Relaxed structures from a DFT study of these cases:
- an O vacancy near the interface of amorphous HfO2 on amorphous InGaZn4O7
- an O vacancy with added N near the interface of amorphous HfO2 on amorphous InGaZn4O7

They can include metastable forms and reference structures, such as a clean host or a free molecule. Learned potentials proposed many of the starting structures, and made any amorphous part.

A periodic cell (Ga11Hf40In11NO156Zn44, charge +1), relaxed in HSE06:
263
Lattice="11 0 0 0 11 0 0 0 26.5684" pbc="T T T"
O 4.419 8.609 0.064
O 10.964 7.115 0.545
O 2.972 6.469 0.614
In 1.501 2.531 0.838
O 6.793 8.976 0.891
O 9.733 9.499 0.888
Zn 0.165 10.804 1.045
Zn 7.347 7.109 1.108
O 6.181 5.545 1.31
Zn 2.881 8.383 1.344
Zn 5.908 1.806 1.428
O 1.889 9.982 1.414
O 1.322 4.488 1.458
O 5.183 10.988 1.483
In 8.002 10.517 1.555
Zn 4.415 5.995 1.931
O 10.88 1.599 2.005
Zn 3.339 0.078 2.128
Zn 10.181 7.912 2.187
O 7.823 1.44 2.27
O 2.64 1.875 2.465
Zn 5.563 9.192 2.47
O 5.383 3.244 2.588
O 8.887 4.117 2.693
Zn 6.91 4.367 2.711
Ga 9.31 2.36 2.757
O 8.437 7.238 2.785
O 4.271 7.829 2.783
Zn 1.487 5.174 3.22
O 3.466 5.461 3.625
O 7.074 9.961 3.562
Zn 0.996 1.848 3.703
O 0.118 6.488 3.664
In 3.741 3.214 3.754
O 10.293 9.154 3.922
O 4.016 10.545 3.964
In 9.031 5.694 4.127
Zn 5.798 0.217 4.401
O 1.737 3.53 4.439
Zn 8.221 8.655 4.414
O 9.968 1.862 4.49
Ga 3.733 7.142 4.469
O 7.072 4.868 4.636
O 2.23 8.321 4.62
Zn 10.148 10.926 4.715
Ga 0.43 7.924 4.776
O 5.023 2.062 5.047
O 1.308 0.3 5.066
Ga 2.769 10.034 5.147
Zn 6.365 3.354 5.517
O 8.252 7.179 5.673
O 5.062 7.394 5.692
Zn 0.987 4.632 5.941
O 9.997 4.923 5.856
Zn 9.55 3.026 6.094
Zn 6.512 6.126 6.105
O 8.905 10.42 6.109
O 6.041 10.842 6.386
O 2.251 5.97 6.473
Ga 1.209 1.334 6.625
O 0.046 7.894 6.559
Zn 4.708 1.287 6.793
O 7.763 2.417 6.764
Zn 5.382 8.977 6.778
O 3.398 9.584 6.843
O 0.436 2.945 6.946
O 5.358 4.487 6.936
Ga 7.699 0.505 6.962
In 9.428 6.537 7.318
Zn 10.178 9.531 7.33
O 2.874 1.158 7.382
Zn 3.694 5.242 7.506
Zn 1.867 7.495 7.64
O 0.161 0.233 7.671
O 7.596 5.541 8.05
O 6.341 8.325 8.422
Ga 2.682 10.426 8.397
In 6.598 3.654 8.465
O 5.253 2.002 8.555
Zn 0.649 3.848 8.748
O 10.675 5.535 8.694
O 9.4 8.357 8.725
O 7.722 0.259 8.766
O 1.506 9.031 8.789
O 3.537 6.855 8.909
O 2.623 4.078 9.012
Zn 3.354 2.294 9.21
Ga 0.225 0.883 9.393
Zn 4.617 8.359 9.503
O 4.148 10.233 9.631
Zn 5.688 0.54 9.749
O 2.043 0.749 9.742
In 6.721 6.479 9.701
O 10.711 2.538 9.847
In 7.737 9.352 9.776
O 5.393 4.863 10.137
In 10.969 8.886 10.24
O 10.133 10.797 10.33
Zn 8.305 1.318 10.424
O 7.409 3.086 10.43
Ga 10.29 5.889 10.428
In 3.359 5.489 10.466
O 8.443 6.085 10.896
O 0.573 7.063 10.983
O 5.988 8.056 10.952
O 6.934 10.938 11.109
O 4.212 1.898 11.154
Zn 5.669 3.297 11.44
O 8.95 8.809 11.451
In 3.075 10.953 11.457
Zn 8.548 4.205 11.611
O 10.519 4.521 11.634
Zn 10.928 2.503 11.823
O 1.507 9.63 11.858
O 2.41 4.593 12.146
Zn 2.033 7.827 12.127
O 3.76 6.904 12.153
Zn 9.444 10.529 12.213
O 9.17 1.482 12.252
Zn 2.862 2.743 12.265
Zn 8.316 7.368 12.534
O 1.482 1.366 12.586
Ga 5.134 8.091 12.679
O 4.559 10.022 12.769
Zn 6.421 10.835 12.954
Zn 0.574 5.378 13.092
O 5.197 4.046 13.24
O 6.566 7.086 13.437
O 8.231 4.089 13.537
Zn 3.638 5.304 13.544
O 6.673 1.667 13.734
Zn 1.014 10.689 13.666
Ga 8.528 2.263 13.833
O 10.668 2.947 13.829
O 1.388 7.086 13.777
Zn 6.609 5.157 13.892
O 9.522 6.637 13.896
O 10.175 9.895 13.894
O 3.264 2.472 14.206
O 7.13 9.605 14.317
Zn 10.725 8.06 14.351
N 0.058 4.157 14.591
O 4.53 8.136 14.654
Hf 5.127 2.382 14.81
Zn 4.191 10.136 14.833
Hf 1.382 2.517 14.921
O 2.255 9.689 14.863
O 9.2 1.367 15.276
Hf 9.303 5.208 15.334
O 3.122 5.659 15.395
Hf 2.565 7.641 15.409
Hf 8.73 10.288 15.425
O 0.932 0.759 15.522
Hf 6.553 7.81 15.548
O 7.282 5.857 15.623
O 4.835 0.671 15.909
O 5.17 3.812 16.117
O 0.669 7.905 16.15
O 8.203 3.718 16.227
O 8.453 8.303 16.162
O 7.522 0.39 16.653
O 1.979 3.228 16.72
O 10.261 9.924 16.66
Hf 1.314 10.209 16.848
O 5.402 6.573 17.019
O 5.813 9.113 16.966
O 9.841 5.981 17.082
O 2.948 8.759 17.125
Hf 8.743 2.041 17.243
Hf 3.406 4.651 17.188
Hf 6.664 4.741 17.425
Hf 10.136 7.971 17.511
Hf 5.841 0.068 17.707
O 1.938 0.662 18.013
O 10.287 3.483 18.061
Hf 4.487 7.931 18.187
O 10.163 0.996 18.303
O 2.962 6.266 18.296
O 7.268 2.873 18.358
Hf 0.929 2.281 18.48
O 4.92 4.306 18.527
O 0.459 9.274 18.631
O 7.744 5.858 18.75
O 8.799 8.66 18.941
O 4.742 9.866 18.993
O 7.46 0.286 19.08
O 2.34 3.826 19.124
O 5.058 1.489 19.177
Hf 9.624 5.1 19.185
O 0.212 6.711 19.228
Hf 9.327 10.612 19.601
O 5.649 7.414 19.828
Hf 4.197 3.237 20.092
Hf 1.82 5.67 20.085
Hf 7.687 7.663 20.295
Hf 7.236 2.015 20.366
O 8.687 3.647 20.395
Hf 1.124 8.841 20.422
O 0.673 1.998 20.478
O 2.738 7.555 20.623
O 2.421 10.355 20.599
Hf 4.383 10.991 20.576
O 10.987 4.646 20.736
O 9.01 1.147 20.856
O 9.003 6.386 20.949
O 10.879 10.362 21.04
O 5.897 3.435 21.101
O 3.363 1.689 21.195
O 3.516 4.936 21.191
O 8.36 9.521 21.293
O 6.164 0.541 21.448
Hf 10.07 2.757 21.555
Hf 4.713 7.394 21.672
Hf 1.605 0.767 21.87
O 4.742 9.447 21.884
O 10.98 7.978 22.043
O 6.733 7.976 22.148
O 1.399 5.921 22.315
Hf 10.21 5.902 22.496
O 5.739 5.889 22.618
O 7.812 2.534 22.651
Hf 6.633 10.03 22.698
O 10.847 1.158 22.94
O 1.685 3.176 22.906
Hf 9.923 9.865 22.858
Hf 6.526 4.079 22.983
O 1.596 9.724 23.003
Hf 2.897 4.613 23.13
O 10.29 3.95 23.197
O 8.27 5.488 23.448
O 3.578 7.321 23.35
Hf 1.548 7.696 23.458
O 8.308 10.885 23.547
O 4.601 3.483 23.62
O 2.395 0.971 23.792
O 8.872 8.261 23.773
Hf 7.133 7.089 24.099
O 5.739 0.608 24.237
Hf 0.516 2.459 24.508
O 10.963 6.726 24.471
O 6.105 8.91 24.473
Hf 7.755 1.502 24.631
O 2.448 5.685 24.815
O 10.784 9.691 24.761
Hf 4.076 1.88 24.86
Zn 9.131 4.139 24.899
O 7.177 3.569 24.96
Hf 1.853 10.427 25.015
O 9.539 2.105 25.102
O 5.619 6.113 25.23
O 2.146 8.403 25.275
Hf 3.924 7.144 25.432
O 2.392 2.932 25.555
O 10.985 4.115 25.731
Hf 9.865 8.108 25.653
O 3.679 0.03 25.76
O 8.202 7.018 25.908
O 0.832 0.9 26.042
Hf 5.584 10.19 26.041
O 7.312 0.381 26.29
Zn 5.922 4.403 26.263
O 5.105 2.615 26.381
Hf 1.101 5.645 26.388

A periodic cell (Ga11Hf40In11NO156Zn44, net moment 1 μB), relaxed in HSE06:
263
Lattice="11 0 0 0 11 0 0 0 26.5684" pbc="T T T"
O 4.385 8.613 0.129
O 10.943 7.11 0.546
O 2.943 6.479 0.653
In 1.468 2.508 0.847
O 6.773 8.963 0.906
O 9.714 9.494 0.876
Zn 7.342 7.097 1.105
Zn 0.163 10.781 1.054
O 6.167 5.543 1.316
Zn 5.909 1.784 1.408
Zn 2.858 8.37 1.434
O 1.287 4.469 1.463
O 1.859 9.964 1.518
O 5.159 10.974 1.511
In 7.985 10.503 1.563
O 10.872 1.578 2.023
Zn 4.422 6.035 1.962
Zn 3.322 0.069 2.168
Zn 10.174 7.919 2.177
O 7.828 1.422 2.293
O 2.631 1.874 2.47
Zn 5.537 9.152 2.491
O 5.416 3.216 2.585
O 8.902 4.115 2.688
Zn 6.923 4.367 2.698
Ga 9.31 2.354 2.765
O 8.437 7.234 2.78
O 4.235 7.814 2.871
Zn 1.488 5.175 3.203
O 3.467 5.426 3.611
O 7.054 9.95 3.567
Zn 0.997 1.853 3.719
In 3.75 3.215 3.724
O 0.127 6.505 3.659
O 10.268 9.17 3.917
O 3.995 10.589 4.019
In 9.057 5.697 4.122
Zn 5.795 0.233 4.387
O 1.744 3.535 4.432
Zn 8.219 8.656 4.402
O 9.974 1.882 4.502
O 7.103 4.883 4.62
Ga 3.639 7.059 4.591
O 2.2 8.353 4.598
Zn 10.148 10.943 4.721
Ga 0.412 7.952 4.77
O 5.028 2.086 5.037
O 1.288 0.309 5.099
Ga 2.747 10.036 5.174
Zn 6.376 3.375 5.494
O 8.295 7.192 5.665
O 5.065 7.398 5.696
Zn 1.063 4.687 5.909
O 10.06 4.963 5.858
Zn 9.585 3.066 6.097
Zn 6.54 6.154 6.079
O 8.918 10.438 6.121
O 2.39 6.089 6.278
O 6.03 10.865 6.379
O 0.094 7.938 6.573
Ga 1.206 1.353 6.651
O 7.786 2.436 6.741
Zn 5.378 8.996 6.748
Zn 4.69 1.318 6.769
Ga 7.7 0.525 6.947
O 0.483 2.996 6.925
O 5.382 4.528 6.894
O 3.319 9.515 6.885
In 9.481 6.574 7.32
O 2.872 1.137 7.407
Zn 10.201 9.575 7.357
Zn 3.727 5.311 7.487
Zn 2.003 7.661 7.553
O 0.144 0.295 7.719
O 7.657 5.537 7.99
In 6.606 3.675 8.422
O 6.361 8.355 8.352
O 5.264 2.041 8.499
Ga 2.686 10.466 8.472
Zn 0.664 3.904 8.718
O 10.693 5.583 8.736
O 9.404 8.404 8.738
O 7.713 0.28 8.755
O 3.517 6.901 8.846
O 1.486 9.094 8.839
O 2.633 4.157 8.902
Zn 3.345 2.365 9.21
Ga 0.278 0.931 9.448
Zn 4.653 8.362 9.461
Zn 5.751 0.562 9.632
In 6.771 6.472 9.609
O 4.214 10.258 9.6
O 2.076 0.782 9.835
O 10.723 2.601 9.812
In 7.712 9.363 9.787
O 5.383 4.913 10.031
In 10.941 8.952 10.269
Zn 8.279 1.367 10.433
O 7.396 3.139 10.4
In 3.338 5.521 10.446
O 10.143 10.888 10.387
Ga 10.3 5.937 10.471
O 6.089 8.001 10.848
O 8.452 6.131 10.883
O 4.116 2.086 11.035
O 6.923 0 11.095
O 0.531 7.154 11.056
Zn 5.599 3.361 11.357
O 8.936 8.888 11.468
In 3.347 10.984 11.535
Zn 8.459 4.28 11.634
O 10.457 4.569 11.711
Zn 10.799 2.638 11.768
O 1.609 9.825 11.932
O 3.714 6.95 12.022
O 2.36 4.604 12.075
Zn 2.053 7.968 12.155
Zn 9.433 10.631 12.235
O 9.109 1.619 12.288
Zn 2.789 2.67 12.392
Zn 8.292 7.424 12.535
Ga 5.173 7.957 12.546
O 4.727 9.74 12.581
Zn 6.379 10.791 12.942
O 1.059 1.828 12.952
Zn 0.637 5.398 13.108
O 5.179 4.015 13.165
O 6.533 7.044 13.41
O 3.76 0.936 13.457
O 8.219 4.116 13.563
Zn 3.513 5.08 13.647
Zn 1.045 10.83 13.679
O 6.572 1.621 13.784
O 1.395 7.136 13.765
Ga 8.294 2.285 13.856
Zn 6.513 5.108 13.947
O 9.475 6.731 13.919
O 10.19 9.975 13.878
Zn 10.747 8.12 14.33
O 7.156 9.6 14.3
O 3.006 3.184 14.397
N 10.944 4.273 14.619
Zn 4.076 10.258 14.609
Hf 4.845 2.229 14.69
O 4.508 8.205 14.733
O 2.19 9.71 14.891
Hf 1.203 2.625 14.974
O 9.292 1.524 15.188
Hf 9.228 5.334 15.374
O 3.088 5.746 15.439
Hf 2.571 7.709 15.421
Hf 8.736 10.331 15.388
Hf 6.487 7.865 15.528
O 0.97 0.807 15.57
O 7.214 5.906 15.613
O 4.777 0.688 16.024
O 5.091 3.763 16.053
O 8.451 8.356 16.141
O 8.174 3.793 16.243
O 0.638 7.936 16.161
O 7.543 0.462 16.579
O 10.251 9.993 16.62
O 1.806 3.315 16.792
Hf 1.309 10.259 16.87
O 5.354 6.563 17.03
O 5.857 9.1 17.021
Hf 3.37 4.629 17.133
Hf 8.729 2.098 17.212
O 9.813 6.04 17.152
O 2.891 8.762 17.195
Hf 6.57 4.712 17.382
Hf 10.087 8.052 17.474
Hf 5.843 0.066 17.683
O 1.914 0.71 18.061
O 10.23 3.516 18.074
Hf 4.458 7.922 18.199
O 10.121 1.037 18.298
O 7.227 2.84 18.329
O 2.957 6.22 18.322
Hf 0.88 2.307 18.521
O 4.864 4.253 18.507
O 0.321 9.396 18.646
O 7.661 5.802 18.746
O 8.748 8.66 18.936
O 7.457 0.252 19.045
O 4.712 9.877 18.974
O 5.072 1.48 19.219
O 2.3 3.793 19.202
Hf 9.524 5.092 19.204
O 0.301 6.869 19.358
Hf 9.338 10.607 19.574
O 5.624 7.424 19.844
Hf 4.163 3.217 20.096
Hf 1.834 5.671 20.086
Hf 7.18 1.969 20.318
Hf 7.646 7.689 20.308
O 8.624 3.623 20.384
Hf 1.048 8.753 20.375
O 0.606 1.989 20.52
O 2.745 7.561 20.625
O 2.376 10.3 20.565
Hf 4.334 10.96 20.563
O 10.923 4.667 20.734
O 8.96 1.114 20.852
O 8.966 6.395 20.932
O 5.876 3.4 21.11
O 10.856 10.327 21.055
O 3.304 1.654 21.18
O 3.547 4.976 21.191
O 8.332 9.507 21.298
O 6.131 0.513 21.445
Hf 9.988 2.726 21.576
Hf 4.676 7.381 21.677
Hf 1.558 0.7 21.837
O 4.693 9.436 21.902
O 10.936 7.978 22.073
O 6.693 7.979 22.169
O 1.387 5.937 22.314
Hf 10.21 5.883 22.461
O 5.725 5.877 22.645
O 7.836 2.526 22.671
Hf 6.574 10.035 22.726
Hf 9.863 9.852 22.849
O 10.826 1.151 22.945
O 1.723 3.263 22.98
Hf 6.526 4.062 22.966
O 1.621 9.717 23.004
Hf 2.945 4.684 23.145
O 10.284 3.935 23.196
O 8.26 5.484 23.43
O 3.545 7.261 23.361
Hf 1.518 7.706 23.464
O 4.608 3.48 23.631
O 8.266 10.877 23.566
O 2.346 0.991 23.777
O 8.817 8.265 23.793
Hf 7.096 7.069 24.099
O 5.717 0.586 24.237
Hf 0.529 2.465 24.49
O 10.947 6.715 24.478
O 6.039 8.883 24.504
Hf 7.744 1.504 24.649
O 10.774 9.656 24.733
Hf 4.046 1.88 24.851
Zn 9.125 4.134 24.889
O 2.448 5.673 24.867
O 7.167 3.574 24.961
Hf 1.829 10.43 24.99
O 9.528 2.096 25.103
O 5.582 6.117 25.256
O 2.142 8.413 25.275
Hf 3.893 7.161 25.47
O 2.386 2.895 25.596
Hf 9.84 8.09 25.641
O 3.652 0.019 25.75
O 10.976 4.102 25.734
O 8.184 6.986 25.908
O 0.809 0.873 26.047
Hf 5.548 10.18 26.061
O 7.27 0.389 26.316
Zn 5.895 4.399 26.259
O 5.098 2.599 26.368
Hf 1.079 5.634 26.4

A periodic cell (Ga11Hf40In11NO156Zn44, charge -1), relaxed in HSE06:
263
Lattice="11 0 0 0 11 0 0 0 26.5684" pbc="T T T"
O 4.387 8.608 0.129
O 10.944 7.103 0.544
O 2.941 6.479 0.655
In 1.46 2.503 0.84
O 6.776 8.955 0.9
O 9.715 9.487 0.872
Zn 0.164 10.773 1.049
Zn 7.342 7.088 1.097
O 6.165 5.535 1.317
Zn 5.908 1.776 1.4
Zn 2.857 8.367 1.432
O 1.286 4.466 1.46
O 1.857 9.957 1.528
O 5.156 10.966 1.503
In 7.986 10.496 1.558
O 10.869 1.574 2.021
Zn 4.421 6.036 1.962
Zn 3.322 0.068 2.164
Zn 10.173 7.913 2.172
O 7.828 1.415 2.29
O 2.626 1.872 2.467
Zn 5.537 9.146 2.481
O 5.416 3.203 2.585
O 8.898 4.11 2.689
Zn 6.918 4.361 2.701
Ga 9.307 2.35 2.765
O 8.436 7.231 2.775
O 4.234 7.811 2.874
Zn 1.486 5.173 3.198
O 3.467 5.422 3.609
O 7.05 9.946 3.56
Zn 0.994 1.851 3.718
In 3.748 3.212 3.723
O 0.127 6.507 3.654
O 10.265 9.172 3.912
O 3.989 10.595 4.016
In 9.05 5.698 4.121
Zn 5.793 0.228 4.386
O 1.741 3.536 4.43
Zn 8.22 8.664 4.407
O 9.973 1.881 4.502
O 7.097 4.882 4.619
Ga 3.633 7.054 4.598
O 2.198 8.357 4.594
Zn 10.148 10.942 4.729
Ga 0.409 7.954 4.766
O 5.024 2.084 5.037
O 1.281 0.31 5.103
Ga 2.745 10.039 5.174
Zn 6.374 3.372 5.498
O 8.292 7.194 5.658
O 5.065 7.397 5.696
Zn 1.059 4.693 5.91
O 10.055 4.967 5.851
Zn 9.582 3.07 6.1
Zn 6.538 6.151 6.087
O 8.914 10.43 6.121
O 2.392 6.097 6.265
O 6.03 10.862 6.372
O 0.089 7.942 6.566
Ga 1.196 1.36 6.656
O 7.785 2.434 6.732
Zn 4.688 1.312 6.769
Zn 5.373 8.994 6.755
O 0.481 3.009 6.924
O 5.37 4.524 6.887
O 3.323 9.518 6.88
Ga 7.699 0.522 6.951
In 9.472 6.587 7.322
O 2.865 1.136 7.398
Zn 10.213 9.586 7.373
Zn 3.718 5.312 7.488
Zn 1.997 7.668 7.555
O 0.108 0.333 7.722
O 7.638 5.55 7.974
In 6.588 3.684 8.428
O 6.354 8.36 8.357
O 5.257 2.04 8.491
Ga 2.686 10.474 8.47
Zn 0.655 3.906 8.732
O 10.685 5.586 8.72
O 9.398 8.412 8.737
O 7.706 0.286 8.756
O 3.502 6.913 8.844
O 1.455 9.124 8.802
O 2.63 4.159 8.883
Zn 3.341 2.372 9.216
Ga 0.267 0.95 9.461
Zn 4.648 8.368 9.478
In 6.766 6.483 9.61
O 4.202 10.262 9.6
Zn 5.73 0.584 9.665
O 2.069 0.789 9.829
O 10.732 2.617 9.845
In 7.71 9.373 9.797
O 5.376 4.919 10.012
In 10.947 8.975 10.284
Zn 8.283 1.38 10.432
O 7.389 3.148 10.387
In 3.325 5.524 10.443
O 10.125 10.898 10.379
Ga 10.306 5.95 10.462
O 8.45 6.148 10.865
O 6.08 8.006 10.856
O 4.131 2.074 11.025
O 0.553 7.165 11.003
O 6.924 0.009 11.097
Zn 5.601 3.374 11.366
O 8.936 8.89 11.475
In 3.312 10.987 11.547
Zn 8.459 4.296 11.626
O 10.445 4.589 11.69
Zn 10.813 2.672 11.833
O 1.585 9.808 11.915
O 2.35 4.592 12.041
O 3.712 6.945 12.027
Zn 2.038 7.948 12.145
Zn 9.425 10.644 12.237
O 9.111 1.63 12.282
Zn 2.798 2.676 12.396
Zn 8.289 7.415 12.542
Ga 5.159 7.967 12.567
O 4.711 9.75 12.562
O 1.094 1.789 12.946
Zn 6.356 10.808 12.941
O 5.159 4.033 13.15
Zn 0.549 5.359 13.203
O 6.526 7.049 13.416
O 3.764 0.944 13.456
O 8.152 4.124 13.533
Zn 3.479 5.108 13.618
Zn 1.018 10.881 13.708
O 6.557 1.637 13.766
Ga 8.288 2.307 13.841
O 1.383 7.133 13.756
O 9.495 6.706 13.897
O 10.184 9.978 13.874
Zn 6.487 5.106 13.982
Zn 10.73 8.122 14.307
O 7.134 9.602 14.284
O 3.012 3.224 14.384
N 10.912 4.199 14.642
Zn 4.073 10.274 14.62
Hf 4.834 2.246 14.679
O 4.492 8.223 14.711
O 2.173 9.757 14.897
Hf 1.183 2.709 14.982
O 9.221 1.476 15.171
Hf 9.325 5.239 15.325
O 3.113 5.784 15.432
Hf 2.55 7.731 15.399
Hf 8.705 10.338 15.368
Hf 6.486 7.836 15.525
O 0.892 0.867 15.623
O 7.224 5.895 15.622
O 4.775 0.701 16.022
O 5.121 3.779 16.037
O 0.615 7.966 16.14
O 8.424 8.353 16.125
O 8.184 3.774 16.235
O 7.527 0.44 16.6
O 10.202 10.001 16.623
O 1.903 3.289 16.839
Hf 1.259 10.281 16.852
O 5.348 6.549 17.03
O 5.834 9.088 17.01
Hf 3.408 4.645 17.1
Hf 8.738 2.078 17.191
O 9.805 6.032 17.167
O 2.87 8.745 17.187
Hf 6.598 4.713 17.362
Hf 10.048 8.039 17.436
Hf 5.831 0.052 17.676
O 1.915 0.673 18.088
O 10.249 3.502 18.072
Hf 4.44 7.915 18.186
O 10.121 1.027 18.303
O 7.242 2.819 18.318
O 2.965 6.2 18.338
Hf 0.908 2.297 18.504
O 4.878 4.236 18.497
O 0.286 9.377 18.638
O 7.661 5.799 18.768
O 8.732 8.637 18.929
O 4.703 9.86 18.974
O 7.446 0.221 19.055
O 5.074 1.467 19.22
Hf 9.545 5.088 19.182
O 2.295 3.767 19.268
O 0.317 6.849 19.384
Hf 9.338 10.588 19.556
O 5.613 7.405 19.835
Hf 4.171 3.207 20.083
Hf 1.849 5.654 20.09
Hf 7.187 1.952 20.298
Hf 7.641 7.647 20.284
O 8.627 3.606 20.374
Hf 1.04 8.732 20.354
O 0.608 1.969 20.514
O 2.745 7.555 20.633
O 2.377 10.278 20.565
Hf 4.335 10.943 20.563
O 10.922 4.651 20.736
O 8.96 1.093 20.846
O 8.976 6.378 20.931
O 10.856 10.307 21.047
O 5.884 3.379 21.11
O 3.311 1.637 21.181
O 3.582 4.993 21.196
O 8.332 9.485 21.3
O 6.134 0.496 21.445
Hf 9.99 2.709 21.557
Hf 4.675 7.352 21.666
Hf 1.56 0.684 21.82
O 4.701 9.412 21.896
O 10.94 7.965 22.073
O 6.696 7.948 22.155
O 1.395 5.923 22.316
Hf 10.222 5.861 22.445
O 7.849 2.507 22.679
O 5.731 5.857 22.661
Hf 6.588 10.005 22.702
Hf 9.861 9.835 22.833
O 10.832 1.136 22.94
O 1.744 3.267 22.984
Hf 6.536 4.04 22.96
O 1.626 9.708 23.004
Hf 2.969 4.685 23.144
O 10.295 3.912 23.189
O 8.27 5.464 23.429
O 3.55 7.246 23.362
Hf 1.523 7.698 23.454
O 4.618 3.465 23.632
O 8.267 10.856 23.565
O 2.341 0.986 23.773
O 8.818 8.247 23.789
Hf 7.098 7.049 24.089
O 5.717 0.58 24.244
Hf 0.537 2.457 24.473
O 10.96 6.703 24.481
O 6.045 8.869 24.496
Hf 7.752 1.49 24.638
O 10.773 9.643 24.726
Hf 4.046 1.868 24.845
Zn 9.13 4.118 24.879
O 2.464 5.656 24.875
O 7.168 3.558 24.962
Hf 1.825 10.421 24.981
O 9.534 2.084 25.101
O 5.585 6.112 25.264
O 2.144 8.404 25.27
Hf 3.896 7.155 25.468
O 2.386 2.88 25.597
Hf 9.843 8.075 25.631
O 3.651 0.005 25.742
O 10.981 4.091 25.731
O 8.188 6.97 25.904
O 0.809 0.861 26.046
Hf 5.552 10.172 26.047
O 7.271 0.381 26.315
Zn 5.893 4.388 26.253
O 5.089 2.594 26.369
Hf 1.081 5.628 26.391
